Relaxed structures from a DFT study of Mo(N(CH3)2)2(NH) adsorbed on Mo/N-terminated β-Mo2N(001)

They can include metastable forms and reference structures, such as a clean host or a free molecule. Learned potentials proposed many of the starting structures, and made any amorphous part.

A slab (C4H13Mo73N39), relaxed in rev-vdW-DF2 with the first 72 atoms held:
129
Lattice="12.0037 0 0 -3.0009 9.0027 0 0 0 30" pbc="T T F"
Mo 1.511 1.5 6
Mo 7.512 1.5 6
Mo -1.49 4.501 6
Mo 4.511 4.501 6
Mo 1.51 7.502 6
Mo 7.512 7.502 6
N 0.01 0 6.094
N 6.012 0 6.094
N 3.011 3.001 6.094
N 9.013 3.001 6.094
N 0.01 6.002 6.094
N 6.012 6.002 6.094
Mo 4.511 1.5 6.189
Mo 10.513 1.5 6.189
Mo 1.511 4.501 6.189
Mo 7.512 4.501 6.189
Mo -1.49 7.502 6.189
Mo 4.511 7.502 6.189
Mo 3.011 0 7.997
Mo 9.013 0 7.997
Mo 0.01 3.001 7.997
Mo 6.012 3.001 7.997
Mo 3.011 6.002 7.997
Mo 9.013 6.002 7.997
N 1.511 1.5 8.091
N 7.512 1.5 8.091
N -1.49 4.501 8.091
N 4.511 4.501 8.091
N 1.51 7.502 8.091
N 7.512 7.502 8.091
Mo 0.01 0 8.185
Mo 6.012 0 8.185
Mo 3.011 3.001 8.185
Mo 9.013 3.001 8.185
Mo 0.01 6.002 8.185
Mo 6.012 6.002 8.185
Mo 4.511 1.5 9.993
Mo 10.513 1.5 9.993
Mo 1.511 4.501 9.993
Mo 7.512 4.501 9.993
Mo -1.49 7.502 9.993
Mo 4.511 7.502 9.993
N 3.011 0 10.088
N 9.013 0 10.088
N 0.01 3.001 10.088
N 6.012 3.001 10.088
N 3.011 6.002 10.088
N 9.013 6.002 10.088
Mo 1.511 1.5 10.182
Mo 7.512 1.5 10.182
Mo -1.49 4.501 10.182
Mo 4.511 4.501 10.182
Mo 1.51 7.502 10.182
Mo 7.512 7.502 10.182
Mo 0.01 0 11.99
Mo 6.012 0 11.99
Mo 3.011 3.001 11.99
Mo 9.013 3.001 11.99
Mo 0.01 6.002 11.99
Mo 6.012 6.002 11.99
N 4.511 1.5 12.084
N 10.513 1.5 12.084
N 1.511 4.501 12.084
N 7.512 4.501 12.084
N -1.49 7.502 12.084
N 4.511 7.502 12.084
Mo 3.011 0 12.178
Mo 9.013 0 12.178
Mo 0.01 3.001 12.178
Mo 6.012 3.001 12.178
Mo 3.011 6.002 12.178
Mo 9.013 6.002 12.178
N -0.004 0.016 14.044
N 3.013 2.994 14.043
N 9.012 3.004 14.048
N 0.004 6.007 14.043
Mo 1.537 1.507 14.121
Mo -1.488 4.535 14.116
Mo 4.488 4.484 14.144
N 6.014 6 14.055
Mo 1.503 7.471 14.145
N 3.022 8.991 14.053
Mo 7.518 1.497 14.16
Mo 10.463 1.461 14.24
Mo 1.536 4.524 14.241
Mo 7.502 7.513 14.158
Mo 4.518 1.488 14.255
Mo 7.515 4.503 14.258
Mo -1.493 7.523 14.251
Mo 4.536 7.518 14.254
Mo 6.024 0.034 16.046
Mo 9.009 0.003 15.983
Mo 6.023 2.995 15.978
Mo 8.987 2.986 16.041
Mo 2.953 5.936 16.046
Mo 6.042 6.024 16.05
Mo 8.993 6.006 15.968
Mo 0.007 8.992 15.965
Mo 9.008 8.97 16.036
Mo 0.022 3.013 16.074
N 1.542 1.449 16.22
Mo 3.01 3.081 16.17
N 4.58 4.519 16.249
N 10.45 4.539 16.211
Mo 0.085 5.993 16.167
N 1.545 7.549 16.261
N 7.521 1.497 16.352
N 7.503 7.524 16.352
N 0.079 3.06 18.078
Mo 1.381 4.383 18.069
N 3.079 3.139 18.374
N 0.08 6.04 18.371
H 2.061 1.292 18.612
H 10.264 4.963 18.582
H 4.294 4.867 18.66
H 1.773 7.295 18.684
H -0.404 2.578 18.85
H 5.147 3.314 18.883
H 0.192 8.09 18.923
C 4.183 3.844 19.047
H -1.833 6.702 19.013
H 3.793 1.281 19.093
C 2.858 1.873 19.094
C -1.203 5.793 19.057
C 0.754 7.145 19.068
H 2.576 2.059 20.149
H 4.001 3.888 20.138
H -1.036 5.546 20.124
H 0.802 6.944 20.156

A slab (C4H13Mo73N39), relaxed in rev-vdW-DF2 with the first 72 atoms held:
129
Lattice="12.0037 0 0 -3.0009 9.0027 0 0 0 30" pbc="T T F"
Mo 1.511 1.5 6
Mo 7.512 1.5 6
Mo -1.49 4.501 6
Mo 4.511 4.501 6
Mo 1.51 7.502 6
Mo 7.512 7.502 6
N 0.01 0 6.094
N 6.012 0 6.094
N 3.011 3.001 6.094
N 9.013 3.001 6.094
N 0.01 6.002 6.094
N 6.012 6.002 6.094
Mo 4.511 1.5 6.189
Mo 10.513 1.5 6.189
Mo 1.511 4.501 6.189
Mo 7.512 4.501 6.189
Mo -1.49 7.502 6.189
Mo 4.511 7.502 6.189
Mo 3.011 0 7.997
Mo 9.013 0 7.997
Mo 0.01 3.001 7.997
Mo 6.012 3.001 7.997
Mo 3.011 6.002 7.997
Mo 9.013 6.002 7.997
N 1.511 1.5 8.091
N 7.512 1.5 8.091
N -1.49 4.501 8.091
N 4.511 4.501 8.091
N 1.51 7.502 8.091
N 7.512 7.502 8.091
Mo 0.01 0 8.185
Mo 6.012 0 8.185
Mo 3.011 3.001 8.185
Mo 9.013 3.001 8.185
Mo 0.01 6.002 8.185
Mo 6.012 6.002 8.185
Mo 4.511 1.5 9.993
Mo 10.513 1.5 9.993
Mo 1.511 4.501 9.993
Mo 7.512 4.501 9.993
Mo -1.49 7.502 9.993
Mo 4.511 7.502 9.993
N 3.011 0 10.088
N 9.013 0 10.088
N 0.01 3.001 10.088
N 6.012 3.001 10.088
N 3.011 6.002 10.088
N 9.013 6.002 10.088
Mo 1.511 1.5 10.182
Mo 7.512 1.5 10.182
Mo -1.49 4.501 10.182
Mo 4.511 4.501 10.182
Mo 1.51 7.502 10.182
Mo 7.512 7.502 10.182
Mo 0.01 0 11.99
Mo 6.012 0 11.99
Mo 3.011 3.001 11.99
Mo 9.013 3.001 11.99
Mo 0.01 6.002 11.99
Mo 6.012 6.002 11.99
N 4.511 1.5 12.084
N 10.513 1.5 12.084
N 1.511 4.501 12.084
N 7.512 4.501 12.084
N -1.49 7.502 12.084
N 4.511 7.502 12.084
Mo 3.011 0 12.178
Mo 9.013 0 12.178
Mo 0.01 3.001 12.178
Mo 6.012 3.001 12.178
Mo 3.011 6.002 12.178
Mo 9.013 6.002 12.178
Mo 1.534 1.513 13.878
N 6.001 0.009 14.047
N 0.024 0.013 14.079
N 3.004 2.997 14.068
N 9.002 3.015 14.067
Mo 4.528 4.504 14.058
N 0.001 6.007 14.054
N 6.024 6.024 14.056
Mo 1.544 7.459 14.103
Mo 7.486 1.512 14.177
Mo 10.478 1.492 14.241
Mo 10.482 4.54 14.173
Mo 7.543 7.516 14.186
Mo 4.502 1.529 14.28
Mo 1.556 4.507 14.27
Mo 7.518 4.518 14.261
Mo -1.531 7.47 14.281
Mo 4.485 7.49 14.259
N 1.49 1.446 15.91
Mo 6.001 0.024 16.039
Mo 8.975 0.005 15.976
Mo -0.079 2.9 15.989
Mo 6.014 3.002 15.962
Mo 0 5.936 16.037
Mo 3.031 5.995 15.969
Mo 9.004 6.001 16.012
Mo 8.996 3.015 16.057
Mo 6.018 6.046 16.051
Mo 8.885 8.998 16.119
Mo 3.026 3.075 16.227
N 4.558 4.523 16.206
Mo 0.037 8.902 16.193
N 1.562 7.421 16.262
N 7.508 1.5 16.351
N 10.475 4.51 16.364
N 7.46 7.481 16.39
N -0.12 1.552 17.681
Mo 1.911 1.48 17.848
H 5.19 0.596 18.391
H 11.185 1.599 18.433
H 5.175 2.538 18.444
N 3.14 3.144 18.42
N 0.2 8.861 18.393
H 1.292 4.144 18.76
H -1.58 7.76 18.779
H 2.737 5.178 18.911
H -0.075 6.811 18.913
H 2.014 7.893 18.913
C 4.483 3.183 19.009
H 4.883 4.214 18.974
C 1.553 8.897 18.958
C 2.331 4.162 19.116
C -0.535 7.804 19.113
H 4.55 0.222 20.016
H 4.48 2.852 20.066
H 2.351 4.006 20.213
H -0.5 7.973 20.208

A slab (C4H13Mo73N39, net moment 0.8 μB), relaxed in rev-vdW-DF2 with the first 72 atoms held:
129
Lattice="12.0037 0 0 -3.0009 9.0027 0 0 0 30" pbc="T T F"
Mo 1.511 1.5 6
Mo 7.512 1.5 6
Mo -1.49 4.501 6
Mo 4.511 4.501 6
Mo 1.51 7.502 6
Mo 7.512 7.502 6
N 0.01 0 6.094
N 6.012 0 6.094
N 3.011 3.001 6.094
N 9.013 3.001 6.094
N 0.01 6.002 6.094
N 6.012 6.002 6.094
Mo 4.511 1.5 6.189
Mo 10.513 1.5 6.189
Mo 1.511 4.501 6.189
Mo 7.512 4.501 6.189
Mo -1.49 7.502 6.189
Mo 4.511 7.502 6.189
Mo 3.011 0 7.997
Mo 9.013 0 7.997
Mo 0.01 3.001 7.997
Mo 6.012 3.001 7.997
Mo 3.011 6.002 7.997
Mo 9.013 6.002 7.997
N 1.511 1.5 8.091
N 7.512 1.5 8.091
N -1.49 4.501 8.091
N 4.511 4.501 8.091
N 1.51 7.502 8.091
N 7.512 7.502 8.091
Mo 0.01 0 8.185
Mo 6.012 0 8.185
Mo 3.011 3.001 8.185
Mo 9.013 3.001 8.185
Mo 0.01 6.002 8.185
Mo 6.012 6.002 8.185
Mo 4.511 1.5 9.993
Mo 10.513 1.5 9.993
Mo 1.511 4.501 9.993
Mo 7.512 4.501 9.993
Mo -1.49 7.502 9.993
Mo 4.511 7.502 9.993
N 3.011 0 10.088
N 9.013 0 10.088
N 0.01 3.001 10.088
N 6.012 3.001 10.088
N 3.011 6.002 10.088
N 9.013 6.002 10.088
Mo 1.511 1.5 10.182
Mo 7.512 1.5 10.182
Mo -1.49 4.501 10.182
Mo 4.511 4.501 10.182
Mo 1.51 7.502 10.182
Mo 7.512 7.502 10.182
Mo 0.01 0 11.99
Mo 6.012 0 11.99
Mo 3.011 3.001 11.99
Mo 9.013 3.001 11.99
Mo 0.01 6.002 11.99
Mo 6.012 6.002 11.99
N 4.511 1.5 12.084
N 10.513 1.5 12.084
N 1.511 4.501 12.084
N 7.512 4.501 12.084
N -1.49 7.502 12.084
N 4.511 7.502 12.084
Mo 3.011 0 12.178
Mo 9.013 0 12.178
Mo 0.01 3.001 12.178
Mo 6.012 3.001 12.178
Mo 3.011 6.002 12.178
Mo 9.013 6.002 12.178
N 0.013 0 14.047
N 6.015 0.004 14.044
N 3.014 3.011 14.048
N 9.007 3.018 14.046
Mo 1.508 1.506 14.069
Mo 7.544 1.502 14.128
N 0.01 5.994 14.066
N 5.995 6.03 14.052
Mo 10.542 1.545 14.225
Mo -1.48 4.455 14.184
Mo 4.496 4.504 14.158
Mo 7.496 4.543 14.242
Mo 4.435 7.448 14.23
Mo 1.525 7.483 14.158
Mo 7.533 7.532 14.184
Mo 4.513 1.5 14.25
Mo 1.52 4.513 14.262
Mo -1.525 7.496 14.268
Mo 3.079 3.044 16.047
Mo 5.986 2.99 15.952
Mo 3.004 5.992 15.979
Mo 5.999 5.989 16.037
Mo 9.002 6.005 15.987
Mo 0.029 8.972 15.965
Mo 2.934 9 16.04
Mo 11.953 0.123 16.137
N 1.652 1.489 16.126
Mo -0.004 2.869 16.071
Mo -0.001 6.05 16.058
Mo 5.963 8.949 16.119
N 7.438 1.518 16.204
Mo 9.052 3.078 16.15
N -1.434 4.559 16.31
N 7.542 7.438 16.311
N 4.524 4.538 16.366
N 1.524 7.472 16.357
N -0.169 1.412 17.906
Mo 9.944 1.451 17.949
N 5.687 8.79 18.343
H 6.695 0.561 18.363
H 6.76 2.576 18.352
N 8.802 3.199 18.357
H 0.591 1.469 18.595
H -1.336 4.134 18.79
H 7.042 4.269 18.85
H 7.472 7.707 18.766
H 3.85 7.816 18.758
C 7.445 3.239 18.909
H 5.967 6.749 18.89
C 4.321 8.812 18.876
H 9.247 5.192 18.973
C 9.62 4.156 19.119
C 6.42 7.748 19.078
H 7.316 0.068 19.954
H 7.431 2.918 19.97
H 9.572 3.929 20.201
H 6.368 7.936 20.167

A slab (C4H13Mo73N39), relaxed in rev-vdW-DF2 with the first 72 atoms held:
129
Lattice="12.0037 0 0 -3.0009 9.0027 0 0 0 30" pbc="T T F"
Mo 1.511 1.5 6
Mo 7.512 1.5 6
Mo -1.49 4.501 6
Mo 4.511 4.501 6
Mo 1.51 7.502 6
Mo 7.512 7.502 6
N 0.01 0 6.094
N 6.012 0 6.094
N 3.011 3.001 6.094
N 9.013 3.001 6.094
N 0.01 6.002 6.094
N 6.012 6.002 6.094
Mo 4.511 1.5 6.189
Mo 10.513 1.5 6.189
Mo 1.511 4.501 6.189
Mo 7.512 4.501 6.189
Mo -1.49 7.502 6.189
Mo 4.511 7.502 6.189
Mo 3.011 0 7.997
Mo 9.013 0 7.997
Mo 0.01 3.001 7.997
Mo 6.012 3.001 7.997
Mo 3.011 6.002 7.997
Mo 9.013 6.002 7.997
N 1.511 1.5 8.091
N 7.512 1.5 8.091
N -1.49 4.501 8.091
N 4.511 4.501 8.091
N 1.51 7.502 8.091
N 7.512 7.502 8.091
Mo 0.01 0 8.185
Mo 6.012 0 8.185
Mo 3.011 3.001 8.185
Mo 9.013 3.001 8.185
Mo 0.01 6.002 8.185
Mo 6.012 6.002 8.185
Mo 4.511 1.5 9.993
Mo 10.513 1.5 9.993
Mo 1.511 4.501 9.993
Mo 7.512 4.501 9.993
Mo -1.49 7.502 9.993
Mo 4.511 7.502 9.993
N 3.011 0 10.088
N 9.013 0 10.088
N 0.01 3.001 10.088
N 6.012 3.001 10.088
N 3.011 6.002 10.088
N 9.013 6.002 10.088
Mo 1.511 1.5 10.182
Mo 7.512 1.5 10.182
Mo -1.49 4.501 10.182
Mo 4.511 4.501 10.182
Mo 1.51 7.502 10.182
Mo 7.512 7.502 10.182
Mo 0.01 0 11.99
Mo 6.012 0 11.99
Mo 3.011 3.001 11.99
Mo 9.013 3.001 11.99
Mo 0.01 6.002 11.99
Mo 6.012 6.002 11.99
N 4.511 1.5 12.084
N 10.513 1.5 12.084
N 1.511 4.501 12.084
N 7.512 4.501 12.084
N -1.49 7.502 12.084
N 4.511 7.502 12.084
Mo 3.011 0 12.178
Mo 9.013 0 12.178
Mo 0.01 3.001 12.178
Mo 6.012 3.001 12.178
Mo 3.011 6.002 12.178
Mo 9.013 6.002 12.178
Mo 10.49 4.497 13.896
N 0.005 0.001 14.059
Mo 7.502 1.491 14.061
N 3.014 2.989 14.067
N 9.02 2.997 14.063
N 0.007 5.992 14.076
N 6.009 5.999 14.052
Mo 7.463 7.563 14.116
N 2.996 8.987 14.056
Mo 1.521 1.484 14.175
Mo 4.524 4.497 14.179
Mo 1.485 7.492 14.19
Mo 4.502 1.485 14.264
Mo 10.47 1.494 14.28
Mo 1.542 4.51 14.251
Mo 7.533 4.476 14.275
Mo -1.45 7.524 14.27
Mo 4.54 7.513 14.266
N -1.481 4.54 15.905
Mo 0.027 0.022 16.045
Mo 3.016 0.003 16.009
Mo 6.016 2.989 15.966
Mo 0.079 3.114 16.029
Mo 3.056 5.996 15.981
Mo 6.069 5.992 16.041
Mo 9.019 6.034 16.007
Mo 6.013 8.993 15.979
Mo 3.024 2.989 16.059
Mo 0.136 6.012 16.122
Mo 2.995 8.964 16.051
N 7.492 1.463 16.185
Mo 8.985 2.989 16.225
N 4.534 4.508 16.34
N 7.514 7.538 16.322
N 1.541 1.492 16.353
N 1.558 7.522 16.393
N 0.129 4.509 17.701
Mo 10.119 4.548 17.957
H 6.56 2.608 18.247
N 8.667 2.997 18.363
H 7.033 4.343 18.507
H 0.815 4.441 18.462
H 8.508 0.912 18.775
H 10.172 1.578 18.8
C 7.287 3.303 18.754
C 9.127 1.79 19.064
H -1.011 6.995 19.08
N 9.809 5.363 19.738
H 7.111 3.14 19.833
C -1.59 6.677 19.958
H -2.368 7.444 20.142
H 9.048 1.906 20.162
H -0.919 6.657 20.84
H 8.73 3.931 20.853
C 9.05 4.974 20.913
H 8.155 5.614 21.049
H 9.669 5.086 21.824

A slab (C4H13Mo73N39), relaxed in rev-vdW-DF2 with the first 72 atoms held:
129
Lattice="12.0037 0 0 -3.0009 9.0027 0 0 0 30" pbc="T T F"
Mo 1.511 1.5 6
Mo 7.512 1.5 6
Mo -1.49 4.501 6
Mo 4.511 4.501 6
Mo 1.51 7.502 6
Mo 7.512 7.502 6
N 0.01 0 6.094
N 6.012 0 6.094
N 3.011 3.001 6.094
N 9.013 3.001 6.094
N 0.01 6.002 6.094
N 6.012 6.002 6.094
Mo 4.511 1.5 6.189
Mo 10.513 1.5 6.189
Mo 1.511 4.501 6.189
Mo 7.512 4.501 6.189
Mo -1.49 7.502 6.189
Mo 4.511 7.502 6.189
Mo 3.011 0 7.997
Mo 9.013 0 7.997
Mo 0.01 3.001 7.997
Mo 6.012 3.001 7.997
Mo 3.011 6.002 7.997
Mo 9.013 6.002 7.997
N 1.511 1.5 8.091
N 7.512 1.5 8.091
N -1.49 4.501 8.091
N 4.511 4.501 8.091
N 1.51 7.502 8.091
N 7.512 7.502 8.091
Mo 0.01 0 8.185
Mo 6.012 0 8.185
Mo 3.011 3.001 8.185
Mo 9.013 3.001 8.185
Mo 0.01 6.002 8.185
Mo 6.012 6.002 8.185
Mo 4.511 1.5 9.993
Mo 10.513 1.5 9.993
Mo 1.511 4.501 9.993
Mo 7.512 4.501 9.993
Mo -1.49 7.502 9.993
Mo 4.511 7.502 9.993
N 3.011 0 10.088
N 9.013 0 10.088
N 0.01 3.001 10.088
N 6.012 3.001 10.088
N 3.011 6.002 10.088
N 9.013 6.002 10.088
Mo 1.511 1.5 10.182
Mo 7.512 1.5 10.182
Mo -1.49 4.501 10.182
Mo 4.511 4.501 10.182
Mo 1.51 7.502 10.182
Mo 7.512 7.502 10.182
Mo 0.01 0 11.99
Mo 6.012 0 11.99
Mo 3.011 3.001 11.99
Mo 9.013 3.001 11.99
Mo 0.01 6.002 11.99
Mo 6.012 6.002 11.99
N 4.511 1.5 12.084
N 10.513 1.5 12.084
N 1.511 4.501 12.084
N 7.512 4.501 12.084
N -1.49 7.502 12.084
N 4.511 7.502 12.084
Mo 3.011 0 12.178
Mo 9.013 0 12.178
Mo 0.01 3.001 12.178
Mo 6.012 3.001 12.178
Mo 3.011 6.002 12.178
Mo 9.013 6.002 12.178
Mo 10.49 4.488 13.877
N 6.023 5.992 14.047
Mo 7.496 1.498 14.058
N 3.021 2.987 14.067
N 9.02 3.004 14.068
N -0.004 5.989 14.079
Mo 7.479 7.545 14.102
N -2.982 8.997 14.053
N 2.998 8.98 14.056
Mo 1.542 1.462 14.173
Mo 1.546 4.509 14.241
Mo 4.538 4.49 14.177
Mo 1.48 7.489 14.186
Mo 4.506 1.484 14.261
Mo 10.468 1.494 14.269
Mo 7.522 4.472 14.28
Mo -1.451 7.535 14.281
Mo 4.538 7.514 14.259
N -1.47 4.556 15.91
Mo 3.019 0.001 16.012
Mo 8.992 0.006 15.969
Mo 0.02 0.066 16.037
Mo 6.01 2.999 15.962
Mo 0.099 3.102 15.988
Mo 3.049 5.997 15.976
Mo 6.023 5.977 16.039
Mo 3.028 2.987 16.058
Mo 0.137 6.007 16.12
Mo 3.005 8.958 16.051
N 7.466 1.479 16.206
Mo 8.999 2.925 16.227
Mo 8.984 6.101 16.192
N 7.461 7.583 16.26
N 1.549 1.492 16.365
N 4.515 4.501 16.351
N 1.563 7.524 16.39
N 0.139 4.45 17.68
Mo 10.112 4.523 17.848
N 8.888 2.854 18.42
H 6.85 3.446 18.447
H 0.837 4.404 18.433
H 6.831 5.387 18.379
N 8.814 6.14 18.391
H 10.743 1.865 18.759
H -1.42 7.255 18.78
H 9.305 0.823 18.916
C 7.459 6.095 18.95
H 6.991 7.095 18.901
H 9.07 8.192 18.911
H 7.154 1.772 18.977
C 7.547 2.806 19.012
C 9.705 1.842 19.117
C 9.538 7.202 19.111
H 7.46 5.766 20.007
H 7.549 3.137 20.069
H 9.687 2.001 20.214
H 9.502 7.034 20.206
